Relaxed structures: P212121 BaGeO3(001) on P42/mnm MgF2(110)

3 cells of BaGeO3(001) on 4 of MgF2(110), with [110] along [1-11]; the film is strained by +4.2% and −4.0% in the plane and +0.5% along its normal. The learned potential PET-MAD placed the film on the substrate, for up to three pairs of terminations. DFT then relaxed up to 6 Å on each side of the interface, with the rest of the substrate held and the rest of the film rigid, and the same atoms of each slab alone.

The interface (18 Ba, 96 F, 18 Ge, 48 Mg and 54 O atoms), relaxed in r2SCAN+rVV10:
234
Lattice="3.0267 6.4861 0 -9.08 6.4861 0 0 0 51.2" pbc="T T F"
F -0.003 0.006 6.775
F -6.056 6.492 6.775
F -3.029 6.492 6.775
F -0.003 6.492 6.775
Mg -7.568 6.487 7.926
Mg -4.542 6.487 7.926
Mg -1.515 6.487 7.926
Mg 1.512 6.487 7.926
F -1.512 2.018 7.973
F -4.538 4.469 7.962
F -1.511 4.469 7.962
F 1.515 4.469 7.962
F -7.565 8.504 7.973
F -4.538 8.504 7.973
F -1.512 8.504 7.973
F -4.538 10.955 7.962
Mg -3.025 3.244 8.181
Mg 0.002 3.243 8.181
Mg -6.052 9.73 8.181
Mg -3.025 9.73 8.181
F -6.055 6.482 9.332
F -3.029 6.482 9.332
F -0.002 6.482 9.332
F 3.025 6.482 9.332
F -3.027 3.248 10.088
F 0 3.248 10.088
F -6.053 9.734 10.088
F -3.027 9.734 10.088
Mg 0 0 11.305
F -1.513 1.288 11.337
F -4.539 5.201 11.343
F -1.513 5.201 11.343
F 1.514 5.201 11.343
Mg -6.053 6.486 11.305
Mg -3.026 6.486 11.305
Mg 0 6.486 11.305
F -7.566 7.774 11.337
F -4.54 7.774 11.337
F -1.513 7.774 11.337
F -4.539 11.687 11.343
Mg -4.54 3.245 11.385
Mg -1.513 3.245 11.385
Mg 1.513 3.245 11.385
Mg -4.54 9.731 11.385
F -3.027 3.243 12.635
F 0 3.243 12.635
F -6.053 9.729 12.635
F -3.027 9.729 12.635
F 0 0 13.319
F -6.053 6.486 13.319
F -3.027 6.486 13.319
F 0 6.486 13.319
F -1.513 1.963 14.599
Mg -3.027 3.243 14.599
Mg 0 3.243 14.599
F -4.54 4.523 14.599
F -1.513 4.523 14.599
F 1.513 4.523 14.599
Mg -7.567 6.486 14.599
Mg -4.54 6.486 14.599
Mg -1.513 6.486 14.599
Mg 1.513 6.486 14.599
F -7.567 8.45 14.599
F -4.54 8.45 14.599
F -1.513 8.45 14.599
Mg -6.053 9.729 14.599
Mg -3.027 9.729 14.599
F -4.54 11.009 14.599
F 0 0 15.878
F -6.053 6.486 15.878
F -3.027 6.486 15.878
F 0 6.486 15.878
F -3.027 3.243 16.562
F 0 3.243 16.562
F -6.053 9.729 16.562
F -3.027 9.729 16.562
Mg 0 0 17.842
F -1.513 1.28 17.842
Mg -4.54 3.243 17.842
Mg -1.513 3.243 17.842
Mg 1.513 3.243 17.842
F -4.54 5.206 17.842
F -1.513 5.206 17.842
F 1.513 5.206 17.842
Mg -6.053 6.486 17.842
Mg -3.027 6.486 17.842
Mg 0 6.486 17.842
F -7.567 7.766 17.842
F -4.54 7.766 17.842
F -1.513 7.766 17.842
Mg -4.54 9.729 17.842
F -4.54 11.693 17.842
F -3.027 3.243 19.121
F 0 3.243 19.121
F -6.053 9.729 19.121
F -3.027 9.729 19.121
F 0 0 19.805
F -6.053 6.486 19.805
F -3.027 6.486 19.805
F 0 6.486 19.805
F -1.507 1.961 21.081
Mg -3.031 3.237 21.082
Mg -0.003 3.254 21.064
F -4.551 4.52 21.122
F -1.526 4.528 21.084
F 1.528 4.525 21.116
Mg -7.591 6.491 21.085
Mg -4.505 6.484 21.093
Mg -1.552 6.488 21.105
Mg 1.54 6.489 21.101
F -4.533 8.441 21.068
F -7.569 8.454 21.102
F -1.528 8.451 21.109
Mg -6.037 9.724 21.103
Mg -3.041 9.726 21.121
F -4.535 11.018 21.095
F -6.047 6.501 22.32
F -0.012 6.495 22.323
F -9.063 6.478 22.463
F -3.04 6.519 22.464
F -3.045 3.22 23.035
F -0.011 3.27 23.011
F -5.969 9.675 23.067
F -3.096 9.702 23.131
Mg 1.502 3.248 24.243
Mg -6.056 6.481 24.177
Mg 0.004 6.506 24.199
F -1.58 1.308 24.312
Mg -1.526 9.723 24.322
Mg -1.479 3.263 24.36
F -4.598 5.223 24.439
F -1.448 5.233 24.4
F -7.516 7.748 24.401
F 1.475 5.274 24.467
Mg -4.525 9.726 24.636
F -4.481 11.753 24.646
Mg -0.024 0.097 24.666
F -1.461 7.704 24.666
F -4.609 7.659 24.838
Mg -2.999 6.351 24.89
F -3.007 3.349 25.515
F -6.211 9.818 25.524
F 0.049 3.286 25.564
F -2.886 9.629 25.704
O -0.398 0.342 26.616
O -2.967 6.032 26.875
Ba 1.589 4.438 27.568
Ba -0.839 8.833 27.651
O -5.168 9.616 27.744
Ba -5.437 6.981 27.816
Ge 0.199 0.905 28.127
Ge -1.935 5.54 28.18
O -0.401 6.322 28.201
O -7.596 8.501 28.297
O -1.559 3.785 28.356
O -5.451 4.412 28.481
Ge -3.858 9.973 28.725
O -8.104 5.904 28.813
O -3.099 8.32 28.993
O -0.98 1.309 29.414
O -2.669 5.764 29.828
Ge -1.534 2.943 29.975
O -3.179 2.559 30.324
O 1.964 4.772 30.421
Ge -3.364 7.326 30.443
O -4.434 10.298 30.433
Ge -5.476 11.778 30.443
O -5.053 7.007 30.59
Ba -0.003 6.402 31.066
Ba -7.118 8.686 31.122
Ba -4.89 4.252 31.189
O -0.618 3.588 31.279
O -7.983 6.292 31.728
O -2.436 7.856 31.781
O -4.17 4.896 33.543
O 0.874 7.058 33.543
O -6.188 9.22 33.543
Ba -1.632 3.385 34.045
Ba -3.65 7.71 34.045
Ba -5.668 12.034 34.045
O 0.397 1.577 34.725
O -1.621 5.901 34.725
O -3.639 10.225 34.725
Ge -5.262 4.723 34.855
Ge -0.218 6.885 34.855
Ge -7.28 9.047 34.855
O 1.118 4.218 35.178
O -5.944 6.38 35.178
O -0.899 8.542 35.178
O -4.51 4.417 36.471
O 0.535 6.579 36.471
O -6.527 8.741 36.471
Ge -3.696 2.826 36.798
Ge 1.348 4.988 36.798
Ge -5.714 7.15 36.798
O -2.034 3.243 36.941
O -4.051 7.567 36.941
O -6.069 11.891 36.941
Ba -0.049 1.566 37.599
Ba -2.067 5.89 37.599
Ba -4.085 10.214 37.599
O 0.532 4.227 38.104
O -6.53 6.389 38.104
O -1.486 8.551 38.104
O -0.947 0.994 39.984
O -2.965 5.318 39.984
O -4.983 9.642 39.984
Ba 1.577 4.588 40.492
Ba -5.486 6.75 40.492
Ba -0.441 8.912 40.492
O -5.489 4.227 41.25
O -0.444 6.389 41.25
O -7.506 8.551 41.25
Ge 0.143 1.096 41.303
Ge -1.874 5.42 41.303
Ge -3.892 9.744 41.303
O -1.198 3.76 41.565
O -8.26 5.922 41.565
O -3.216 8.084 41.565
O -0.617 1.408 42.907
O -2.635 5.732 42.907
O -4.652 10.056 42.907
Ge -1.377 3.045 43.239
Ge -3.395 7.369 43.239
Ge -5.413 11.693 43.239
O -3.046 2.652 43.375
O 1.999 4.814 43.375
O -5.064 6.976 43.375
Ba -5.065 4.272 43.969
Ba -0.021 6.434 43.969
Ba -7.083 8.597 43.969
O -0.429 3.816 44.417
O -7.491 5.978 44.417
O -2.447 8.14 44.417

The strained slab of P212121 BaGeO3(001) alone (18 Ba, 18 Ge and 54 O atoms), relaxed in r2SCAN+rVV10:
90
Lattice="3.0267 6.4861 0 -9.08 6.4861 0 0 0 30.24" pbc="T T F"
O -1.072 0.905 6.512
O -3.09 5.229 6.513
O -5.108 9.552 6.512
Ba 1.604 4.576 6.973
Ba -5.458 6.739 6.972
Ba -0.414 8.901 6.973
O -5.517 4.216 7.584
O -0.472 6.378 7.586
O -7.535 8.54 7.586
Ge 0.123 1.096 7.702
Ge -1.895 5.421 7.703
Ge -3.913 9.744 7.702
O -1.145 3.773 8.03
O -8.207 5.935 8.029
O -3.162 8.097 8.029
O -0.558 1.413 9.367
O -2.575 5.737 9.368
O -4.593 10.061 9.367
Ge -1.394 2.993 9.636
Ge -3.412 7.318 9.635
Ge -5.43 11.642 9.635
O -3.076 2.593 9.688
O 1.968 4.755 9.687
O -5.094 6.917 9.686
Ba -5.041 4.244 10.441
Ba 0.004 6.406 10.441
Ba -7.059 8.568 10.441
O -0.613 3.747 10.962
O -7.676 5.91 10.962
O -2.632 8.073 10.962
O -4.17 4.882 12.836
O 0.875 7.044 12.836
O -6.188 9.206 12.836
Ba -1.631 3.372 13.339
Ba -3.649 7.696 13.339
Ba -5.667 12.02 13.339
O 0.398 1.563 14.018
O -1.62 5.887 14.018
O -3.638 10.211 14.018
Ge -5.262 4.709 14.148
Ge -0.217 6.871 14.148
Ge -7.279 9.033 14.148
O 1.119 4.204 14.471
O -5.943 6.366 14.471
O -0.899 8.528 14.471
O -4.509 4.403 15.764
O 0.536 6.565 15.764
O -6.527 8.727 15.764
Ge -3.695 2.812 16.091
Ge 1.349 4.974 16.091
Ge -5.713 7.136 16.091
O -2.033 3.229 16.234
O -4.051 7.553 16.234
O -6.068 11.877 16.234
Ba -0.048 1.552 16.892
Ba -2.066 5.876 16.892
Ba -4.084 10.2 16.892
O 0.533 4.213 17.397
O -6.529 6.375 17.397
O -1.485 8.537 17.397
O -0.947 0.98 19.277
O -2.964 5.304 19.277
O -4.982 9.628 19.277
Ba 1.577 4.574 19.786
Ba -5.485 6.737 19.786
Ba -0.441 8.899 19.786
O -5.488 4.213 20.543
O -0.444 6.375 20.543
O -7.506 8.537 20.543
Ge 0.144 1.082 20.596
Ge -1.874 5.406 20.596
Ge -3.891 9.73 20.596
O -1.197 3.746 20.858
O -8.259 5.908 20.858
O -3.215 8.07 20.858
O -0.616 1.394 22.201
O -2.634 5.718 22.201
O -4.652 10.043 22.201
Ge -1.377 3.031 22.532
Ge -3.394 7.355 22.532
Ge -5.412 11.679 22.532
O -3.045 2.638 22.669
O 1.999 4.8 22.669
O -5.063 6.962 22.669
Ba -5.065 4.259 23.262
Ba -0.02 6.421 23.262
Ba -7.082 8.583 23.262
O -0.428 3.802 23.71
O -7.491 5.964 23.71
O -2.446 8.126 23.71
